Relaxed surfaces of Nd4Si4O5N6 (P213)

Miller indices refer to the conventional cell with roughly a = 10.2 Å. A slab's termination, or an adsorbate's site, needn't be the most stable one. Unless it was free, the lattice is the bulk crystal's, which may come from another functional.

A (111) slab (48 N, 32 Nd, 40 O and 32 Si atoms), relaxed in r2SCAN with the first 55 atoms held:
152
Lattice="14.3886 0 0 7.1943 12.4609 0 0 0 26.9242" pbc="T T F"
N 17.124 6.11 11.264
N 11.118 7.037 11.264
N 14.924 11.774 11.264
O 14.389 8.307 11.435
Nd 15.479 2.62 11.457
Nd 13.552 5.896 11.545
Nd 16.895 8.788 11.545
Nd 8.918 10.206 11.457
Nd 12.719 10.237 11.545
Nd 18.768 12.095 11.457
Si 3.597 0.744 11.61
Si 11.945 2.743 11.61
Si 6.04 8.973 11.61
O 7.194 4.154 11.935
O 7.075 1.451 12.652
O 9.594 5.402 12.652
O 4.913 5.608 12.652
Nd 9.067 3.009 12.823
Nd 5.267 3.103 12.823
O 14.937 4.471 12.832
Nd 7.249 6.348 12.823
O 10.791 9.75 12.832
O 17.437 10.701 12.832
N 3.411 0.851 13.29
N 11.946 2.528 13.29
N 6.226 9.081 13.29
Nd 16.903 5.606 13.634
Nd 10.791 7.48 13.634
Nd 15.471 11.836 13.634
O 15.192 1.846 13.769
O 8.391 10.843 13.769
O 19.583 12.233 13.769
O 12.791 5.865 13.964
O 17.302 8.145 13.964
O 13.072 10.911 13.964
Si 11.651 1.175 14.303
Si 2.386 1.783 14.303
Si 7.545 9.503 14.303
N 9.956 0.977 14.366
N 3.062 3.35 14.366
N 8.565 8.134 14.366
Nd 13.606 3.639 14.604
Nd 18.822 9.964 14.604
Nd 10.737 11.319 14.604
N 15.224 6.83 14.9
N 12.691 8.323 14.9
N 15.251 9.769 14.9
N 8.504 3.183 15.141
N 5.699 3.505 15.141
N 7.38 5.773 15.141
Si 13.529 6.837 15.108
Si 16.092 8.298 15.108
Si 13.545 9.787 15.108
Nd 0 0 15.402
Si 7.194 4.154 15.6
Nd 15.095 3.72 8.005
Nd 10.063 9.989 8.005
Nd 18.008 11.213 8.005
O 8.699 2.672 8.121
O 5.158 3.592 8.121
O 7.725 6.198 8.121
O 12.899 2.673 8.188
O 20.013 9.835 8.188
O 10.254 12.414 8.188
Si 7.874 1.289 8.456
Si 4.374 4.997 8.456
Si 9.335 6.174 8.456
N 17.086 4.872 8.564
N 10.064 7.689 8.564
N 16.015 12.361 8.564
Nd 4.714 1.487 8.923
N 15.185 1.518 8.887
Nd 10.743 3.339 8.923
Nd 6.125 7.635 8.923
N 8.111 11.013 8.887
N 19.871 12.392 8.887
Si 1.728 0.085 9.195
Si 13.451 1.454 9.195
Si 6.404 10.921 9.195
N 15.765 7.396 9.281
N 12.911 7.571 9.281
N 14.49 9.955 9.281
Nd 7.194 4.154 9.591
Si 14.389 8.307 9.653
Si 16.304 5.906 9.761
Si 11.352 7.849 9.761
Si 15.51 11.166 9.761
N 6.962 1.722 9.87
N 9.417 5.168 9.87
N 5.205 5.571 9.87
O 15.003 4.726 9.99
O 10.98 9.566 9.99
O 17.183 10.63 9.99
N 2.238 0.028 10.828
N 13.245 1.924 10.828
N 6.1 10.508 10.828
O 10.571 1.954 10.947
O 3.6 2.329 10.947
O 7.411 8.178 10.947
N 5.1 0.15 11.063
N 11.709 4.342 11.063
N 4.774 7.97 11.063
Si 6.744 0.681 11.231
Si 10.427 5.5 11.231
Si 4.412 6.28 11.231
Si 9.15 1.688 15.736
Si 4.081 3.693 15.736
Si 8.352 7.08 15.736
N 2.212 0.895 15.765
N 12.508 1.468 15.765
N 6.863 10.098 15.765
O 7.919 0.565 15.93
O 3.724 5.32 15.93
O 9.94 6.576 15.93
O 14.746 3.926 16.637
O 10.416 10.188 16.637
O 18.004 10.807 16.637
N 13.278 6.355 16.737
N 16.634 8.322 16.737
N 13.253 10.245 16.737
N 4.54 0.075 16.987
N 12.053 3.894 16.987
N 4.99 8.492 16.987
Si 3.259 1.194 17.131
N 10.053 1.961 17.137
Si 11.725 2.225 17.131
N 3.866 2.774 17.137
N 7.664 7.726 17.137
Si 6.599 9.041 17.131
O 7.194 4.154 17.294
Nd 6.323 1.665 17.418
Nd 9.785 4.644 17.418
Si 13.388 4.828 17.432
Nd 5.475 6.152 17.418
Si 17.902 9.181 17.432
Si 11.875 10.913 17.432
Nd 16.288 6.009 17.486
Nd 11.449 7.812 17.486
Nd 15.429 11.101 17.486
O 0 0 17.646
Nd 14.836 2.218 18.295
Nd 8.891 10.964 18.295
Nd 19.438 11.74 18.295
O 2.355 0.842 18.488
O 12.482 1.618 18.488
O 6.746 10.001 18.488
O 7.184 0.113 18.643
O 3.7 6.183 18.643
O 10.699 6.165 18.643
N 14.426 4.618 18.79
N 11.175 10.12 18.79
N 17.565 10.184 18.79

A (211) slab (72 N, 48 Nd, 60 O and 48 Si atoms), relaxed in r2SCAN with the first 82 atoms held:
228
Lattice="14.3886 0 0 0 17.6224 0 0 0 27.9829" pbc="T T F"
N 14.062 10.404 11.788
Si 2.386 14.822 11.79
Nd 7.249 1.997 11.916
Nd 8.918 6.09 11.914
Nd 12.719 6.09 12.008
N 9.482 8.407 12.087
Nd 0 12.775 12.231
N 0.535 7.633 12.254
Nd 2.515 1.027 12.433
N 12.287 8.407 12.409
N 3.062 16.279 12.371
Nd 4.379 7.871 12.543
Si 13.896 8.948 12.663
Nd 13.606 16.472 12.692
O 12.791 1.162 12.83
N 6.061 10.292 12.753
O 3.355 10.181 12.918
O 7.878 13.105 12.896
N 2.227 13.507 12.885
Si 9.088 14.249 13.049
N 8.504 15.862 13.046
Nd 10.791 2.794 13.058
O 10.791 5.202 13.058
Si 10.791 8.867 13.058
O 10.791 10.576 13.058
N 12.489 14.041 13.073
N 5.699 16.166 13.153
N 6.226 4.418 13.267
O 3.048 6.098 13.375
Nd 8.285 10.686 13.539
O 2.913 3.311 13.59
Si 4.751 10.751 13.724
Si 4.09 16.226 13.748
N 4.565 12.431 13.832
Si 7.194 16.625 13.802
N 7.38 0.683 13.909
N 0.835 1.759 14.034
N 8.565 3.167 13.966
Si 13.529 1.696 14.233
O 8.391 5.919 14.306
O 14.269 9.185 14.276
Si 3.246 13.444 14.253
Si 7.545 4.478 14.363
O 3.716 0.045 14.509
N 12.691 3.167 14.532
O 13.072 5.919 14.512
Nd 1.082 6.901 14.51
O 0 11.972 14.501
N 9.929 14.041 14.52
Si 11.635 14.249 14.538
Si 1.703 3.074 14.72
N 10.605 8.407 14.677
Nd 6.358 13.745 14.714
Si 8.405 1.696 14.841
Nd 4.434 4.812 14.8
O 5.194 7.23 14.769
N 3.924 14.915 14.829
O 9.988 1.162 14.904
N 0.862 4.53 15.014
Nd 1.873 10.598 14.956
Nd 12.461 10.686 14.988
N 11.925 15.862 15.045
O 0.242 16.055 14.995
Si 13.545 4.478 15.216
N 4.752 9.988 15.236
Nd 10.737 6.09 15.252
O 7.194 16.055 15.414
O 7.997 9.185 15.46
O 7.743 11.972 15.451
N 13.234 0.683 15.586
O 2.4 12.91 15.593
N 2.762 8.167 15.734
Si 4.457 8.375 15.741
O 12.108 13.105 15.662
Nd 9.701 16.472 15.678
Si 13.235 16.625 15.801
N 6.867 4.53 15.941
Si 9.581 8.948 15.944
Nd 1.724 0.216 16.067
Nd 0.054 13.745 16.069
Nd 5.525 0.216 16.161
N 2.288 2.533 16.24
O 3.512 10.563 8.041
Nd 5.583 11.494 8.141
Nd 1.546 11.949 8.074
N 7.296 13.176 8.145
N 4.567 13.711 8.098
Si 6.126 14.316 8.238
N 1.7 14.152 8.326
N 9.84 4.836 8.382
Nd 7.117 0.475 8.484
Nd 10.052 7.09 8.523
Nd 12.212 13.798 8.479
N 13.17 15.976 8.648
O 0.668 1.397 8.738
Nd 7.724 3.865 8.736
O 5.55 6.985 8.651
O 6.334 15.819 8.703
Nd 3.603 8.385 8.911
Si 3.25 14.607 8.87
O 3.376 16.262 8.906
N 1.349 4.148 9.028
N 12.766 4.296 9.017
N 13.834 11.097 9.034
O 10.549 15.547 8.978
N 8.804 1.893 9.066
N 5.78 2.149 9.074
Si 1.698 2.555 9.127
O 10.596 12.218 9.077
Nd 0.933 16.539 9.279
Si 11.137 4.5 9.477
Si 11.82 16.538 9.486
Si 14.272 4.786 9.638
O 10.292 9.193 9.615
N 11.358 0.564 9.672
N 8.107 7.661 9.776
N 1.368 9.009 9.828
N 0.018 6.434 9.973
Si 6.366 7.494 9.96
Nd 8.673 12.696 10.024
Si 10.165 1.737 10.067
N 2.917 2.142 10.162
Si 0.485 10.401 10.246
Si 4.616 2.441 10.29
N 5.522 9.039 10.264
O 10.974 6.008 10.353
Nd 11.874 10.758 10.394
O 1.627 11.649 10.413
O 5.762 11.716 10.382
Nd 13.303 1.879 10.451
N 10.939 3.194 10.587
Si 1.114 7.533 10.642
Si 8.958 8.983 10.575
N 3.475 14.283 10.575
O 7.226 17.472 10.641
O 2.742 6.989 10.685
O 12.507 13.269 10.653
N 8.049 10.424 10.779
Nd 5.037 16.561 10.771
N 4.738 4.037 10.941
O 7.506 4.323 10.948
Nd 9.372 16.562 10.996
Si 6.36 10.315 11.066
O 14.249 4.076 11.221
N 11.934 15.975 11.163
O 0.515 0.243 11.264
Nd 3.657 12.1 11.345
O 0.811 15.062 11.329
Nd 2.511 4.683 11.435
N 6.089 6.585 11.421
O 4.893 1.285 11.522
O 9.555 1.245 11.594
Si 6.022 4.888 11.626
N 9.971 14.078 11.594
Si 11.656 14.337 11.614
Nd 7.193 6.924 16.202
N 7.745 1.772 16.437
N 5.072 2.507 16.524
N 10.255 10.375 16.523
Nd 11.592 2.024 16.658
Nd 6.475 10.626 16.729
Nd 9.814 12.663 16.75
Si 6.663 3.075 16.822
O 10.526 4.263 16.88
N 13.28 4.386 16.892
O 0.642 7.346 17.04
N 9.334 7.66 17.107
O 5.506 12.941 17.093
Si 3.584 2.937 17.241
Si 1.917 8.421 17.234
N 1.369 10.102 17.235
Nd 3.583 14.501 17.153
O 3.629 16.95 17.214
O 3.608 4.635 17.338
N 5.315 8.246 17.278
N 12.884 10.177 17.269
N 13.398 16.249 17.434
O 10.311 0.184 17.598
Nd 1.016 5.062 17.815
Si 11.959 4.718 17.869
N 1.438 14.787 17.855
Si 11.288 10.332 17.976
Si 14.276 10.756 18.008
O 10.166 15.004 18.032
N 11.631 6.348 18.079
N 0.071 12.447 18.095
N 7.865 13.577 18.177
O 6.967 3.343 18.43
O 7.235 6.064 18.403
Si 10.435 7.484 18.469
O 10.965 11.811 18.536
Si 0.365 15.98 18.46
N 2.777 8.104 18.644
Si 6.18 13.453 18.552
Si 8.697 14.884 18.639
O 1.177 17.416 18.583
Nd 8.334 1.07 18.691
O 5.91 0.12 18.794
N 3.44 2.297 18.847
Nd 9.093 4.607 18.767
Si 4.423 8.362 18.812
N 5.419 15.023 18.767
Nd 13.463 7.859 18.882
N 11.119 8.934 18.942
N 11.83 3.472 19.005
Nd 5.194 5.164 18.973
O 7.179 10.203 19.066
Si 0.715 13.68 19.115
Si 6.419 16.255 19.063
Nd 11.848 16.363 19.118
Nd 3.291 17.589 19.329
O 0.003 5.941 19.437
N 8.058 16.237 19.365
Nd 7.56 7.946 19.534
O 0.086 10.011 19.504
Nd 2.276 10.743 19.531
N 4.547 9.917 19.594
O 9.501 6.792 19.694
Si 5.847 10.907 19.679
N 14.089 15.019 19.725
Si 11.053 2.296 19.831
O 5.275 7.329 19.815
N 5.755 12.502 19.848
O 11.732 0.862 20.043
N 9.422 2.549 19.988
O 1.909 12.971 19.959
Si 3.908 2.554 20.476
O 4.562 3.983 20.766

A (221) slab (96 N, 64 Nd, 80 O and 64 Si atoms), relaxed in r2SCAN with the first 110 atoms held:
304
Lattice="14.3886 0 0 7.1943 21.5829 0 0 0 29.0226" pbc="T T F"
Si 14.389 10.407 12.034
Si 13.896 15.472 12.145
Si 11.284 10.05 12.22
N 12.287 14.883 12.25
O 16.789 20.398 12.25
O 12.108 20.597 12.194
Nd 14.443 21.355 12.156
Nd 10.737 5.04 12.518
N 6.04 12.809 12.521
Si 10.791 15.633 12.514
Nd 10.791 1.082 12.629
N 14.924 14.162 12.57
Si 7.545 3.211 12.722
Nd 18.768 14.523 12.669
O 7.743 19.551 12.676
O 2.913 1.812 12.765
Si 16.282 8.032 12.791
Nd 4.434 3.736 12.886
N 5.294 7.876 12.931
Nd 7.194 6.356 12.974
Nd 12.461 18.233 13.039
N 9.421 7.331 13.085
Nd 16.262 18.143 13.065
Nd 9.709 20.861 13.139
N 8.565 1.911 13.155
N 15.251 3.63 13.224
Nd 8.918 12.705 13.183
O 15.072 7.009 13.326
O 7.436 10.63 13.337
Nd 12.719 12.759 13.26
O 14.269 16.597 13.325
Si 13.545 3.703 13.419
O 19.986 21.201 13.385
N 4.73 10.502 13.489
N 12.691 2.238 13.617
N 19.14 17.807 13.645
O 14.389 10.872 13.679
Nd 16.895 11.365 13.654
Si 6.04 11.561 13.666
Si 1.703 2.27 13.824
N 11.118 9.603 13.86
N 0.835 0.801 14.024
N 6.867 4.165 13.981
Si 4.441 8.891 14.006
N 17.124 8.711 14.112
N 10.605 16.193 14.102
Si 13.529 0.864 14.222
Si 10.44 8.07 14.239
O 7.997 17.28 14.292
Nd 13.552 8.582 14.441
O 17.437 13.555 14.371
N 11.76 7 14.48
N 10.256 18.89 14.457
N 14.575 21.433 14.543
O 10.791 12.641 14.63
Nd 6.412 19.233 14.608
Si 8.405 1.215 14.719
N 13.255 4.631 14.834
Nd 15.471 14.866 14.835
Si 9.581 17.365 14.823
O 3.597 5.038 14.919
O 5.194 15.285 14.856
O 10.55 4.635 15.033
Si 18.845 16.78 14.989
O 9.988 0.815 15.078
N 17.151 16.606 15.103
Nd 15.479 5.406 15.248
O 8.391 13.947 15.235
N 15.698 18.94 15.248
N 12.893 19.25 15.16
O 7.194 7.011 15.291
N 6.226 12.122 15.253
N 2.288 2.707 15.378
Si 11.945 5.565 15.362
O 13.072 14.066 15.404
Si 14.389 19.999 15.426
O 10.911 21.258 15.401
Si 6.702 3.481 15.537
Nd 7.249 9.364 15.548
N 5.093 2.893 15.641
O 9.594 8.407 15.641
O 4.913 8.606 15.585
Si 11.284 19.642 15.611
N 13.234 0.818 15.912
Si 3.597 3.642 15.906
Nd 10.737 14.632 15.909
N 7.73 2.171 15.962
Nd 10.791 10.675 16.02
Nd 11.574 2.533 16.06
O 14.937 7.56 16.067
Si 7.545 12.803 16.114
O 17.302 11.404 16.156
Si 16.282 17.624 16.182
Nd 18.822 13.329 16.278
N 19.683 17.468 16.322
Nd 5.267 6.242 16.431
Nd 7.194 15.948 16.365
Nd 9.067 6.152 16.456
Nd 16.903 8.871 16.53
N 8.565 11.503 16.547
N 9.421 16.924 16.477
Nd 1.724 0.715 16.575
N 15.251 13.222 16.615
Nd 5.525 0.769 16.651
O 7.075 4.606 16.716
O 15.072 16.601 16.718
O 7.436 20.223 16.728
O 12.791 9.21 16.777
Si 13.545 13.296 16.811
N 19.119 20.094 16.881
O 18.096 14.109 7.754
N 14.395 2.347 7.87
Nd 6.162 0.394 8.145
Si 15.522 3.474 8.139
O 3.21 7.745 8.073
O 2.709 3.215 8.225
N 5.737 6.414 8.217
O 10.507 7.582 8.328
Nd 7.796 17.381 8.251
O 12.299 17.387 8.434
N 9.87 18.858 8.371
Si 16.391 20.748 8.367
N 12.839 0.004 8.464
Nd 8.009 7.334 8.546
O 14.115 9.43 8.545
O 15.576 16.38 8.491
Si 14.302 0.799 8.58
N 13.597 14.203 8.595
N 8.519 21.468 8.589
O 10.841 2.02 8.667
Si 4.637 7.529 8.713
Si 11.456 18.691 8.711
Si 11.256 0.43 8.85
N 9.267 5.243 8.765
N 12.218 5.355 8.793
O 16.332 11.035 8.781
Nd 14.022 11.774 8.798
O 5.734 16.626 8.835
N 6.237 2.775 8.869
Nd 17.802 15.801 8.928
N 15.031 4.821 8.984
O 11.783 10.944 8.981
Si 13.737 5.857 9.075
Si 10.663 6.128 9.105
O 7.939 9.635 9.149
Nd 4.692 4.508 9.153
Nd 17.949 12.474 9.211
Si 14.84 15.101 9.296
Si 9.04 20.073 9.323
Nd 16.071 8.915 9.425
O 10.093 13.863 9.401
N 12.421 19.9 9.387
Nd 12.238 8.754 9.545
Nd 8.954 3.264 9.624
Nd 9.663 11.221 9.63
Nd 11.923 15.252 9.553
Nd 14.497 18.195 9.594
N 16.476 19.632 9.636
Nd 12.607 3.081 9.82
N 8.007 15.695 9.791
O 7.793 19.021 9.844
N 16.091 14.103 9.931
O 14.201 7.059 10.002
O 7.402 0.826 10.066
N 4.742 0.865 10.105
O 5.601 11.56 10.127
Si 6.279 15.711 10.135
N 4.826 8.207 10.24
O 14.31 1.363 10.323
Nd 2.382 1.658 10.277
Si 6.09 1.929 10.328
N 5.415 14.263 10.298
Si 8.891 14.297 10.415
N 11.16 0.029 10.541
N 8.004 12.853 10.643
N 14.116 16.115 10.598
Si 11.605 20.847 10.621
N 9.927 20.604 10.717
N 10.719 6.6 10.787
Si 6.304 12.868 10.83
O 3.072 3.879 10.925
O 8.028 7.514 10.911
Si 17.644 20.083 10.85
Nd 6.588 9.635 10.998
Nd 20.671 20.617 10.978
N 18.909 19.005 11.125
O 10.757 3.05 11.248
N 10.151 9.343 11.154
N 14.527 11.89 11.178
Si 15.656 13.212 11.33
Nd 15.594 5.298 11.416
O 5.209 5.647 11.445
Si 9.614 7.748 11.419
Si 4.486 7.166 11.583
N 6.1 16.622 11.568
O 10.824 17.082 11.596
O 17.744 16.587 11.692
O 8.358 4.34 11.836
N 2.81 6.96 11.812
N 12.892 9.641 11.825
O 17.185 12.682 11.766
N 6.206 2.532 11.875
N 15.726 9.373 11.889
Nd 8.314 17.398 11.883
Si 19.11 17.544 11.943
O 14.38 18.988 11.874
O 13.087 4.464 12.012
N 9.431 14.77 11.996
O 10.896 11.681 12.052
N 12.698 11.835 17.025
Nd 16.871 20.932 17.03
Si 20.409 21.155 17.044
N 11.954 5.831 17.053
O 14.362 20.452 17.094
Si 16.105 11.895 17.206
N 11.09 19.186 17.265
N 6.78 13.737 17.428
Si 18.841 18.509 17.404
N 3.424 4.219 17.517
N 17.145 18.251 17.53
O 15.173 5.233 17.626
N 15.211 10.422 17.556
Si 13.466 10.483 17.642
Si 10.385 17.665 17.682
O 10.271 1.57 17.78
Nd 13.451 18.091 17.832
Nd 13.715 7.123 17.879
N 2.957 6.931 17.967
N 7.209 9.511 17.999
O 3.676 0.676 18.053
Si 8.362 10.849 18.106
O 10.347 14.169 18.119
N 11.629 16.555 18.111
Nd 8.359 2.895 18.249
Si 2.327 5.343 18.218
N 13.243 14.273 18.222
O 17.964 14.59 18.245
O 12.334 3.347 18.295
Si 11.612 4.834 18.397
N 9.929 4.702 18.524
O 9.878 10.341 18.54
N 8.469 7.037 18.618
Nd 15.412 15.151 18.583
O 7.277 16.754 18.564
O 1.215 1.893 18.69
N 5.613 7.277 18.723
N 20.611 21.578 18.659
N 16.753 12.244 18.799
Si 11.804 15.001 18.824
Nd 7.37 19.168 18.837
O 5.942 2.128 18.87
Si 7.155 8.03 18.877
O 19.346 18.249 19.002
Si 6.767 13.2 19.078
O 9.564 18.058 19.103
Si 3.967 7.599 19.193
O 3.596 9.259 19.157
Nd 3.558 2.658 19.313
N 7.667 11.791 19.34
Si 17.954 13.306 19.307
Nd 5.335 15.921 19.258
N 13.167 10.492 19.421
O 15.014 17.166 19.376
Nd 10.728 20.34 19.409
O 17.235 20.755 19.407
N 5.114 12.727 19.493
Si 0.32 0.704 19.62
Si 9.029 5.718 19.578
Nd 11.664 1.162 19.697
Nd 14.274 3.696 19.662
N 12.464 5.606 19.726
Nd 5.755 10.407 19.703
Nd 11.241 12.275 19.721
Nd 9.208 15.601 19.727
Nd 15.934 10.28 19.779
Si 6.571 1.091 19.933
N 2.101 4.798 19.855
Nd 16.809 18.376 19.925
N 8.567 20.959 19.882
N 8.199 1.131 19.959
O 7.767 4.752 20.008
O 14.538 8.297 19.99
O 12.775 18.987 19.99
O 7.14 14.469 20.061
Si 13.136 9.05 20.219
N 11.257 14.643 20.385
O 7.149 8.565 20.514
N 13.798 1.745 20.637
Si 11.478 6.609 20.605
Nd 9.608 9.16 20.577
Si 13.695 20.116 20.62
N 12.759 21.538 20.588
O 17.787 16.213 20.652
Si 16.366 21.438 20.74
Si 3.366 5.365 20.78
N 3.802 6.98 20.774
N 17.255 13.972 20.849
N 9.874 6.441 20.888
N 11.907 8.211 20.879
Nd 6.147 5.961 20.957
N 15.283 20.03 20.972
N 4.57 4.285 21.108
O 10.487 10.968 21.286
N 17.147 15.069 21.363
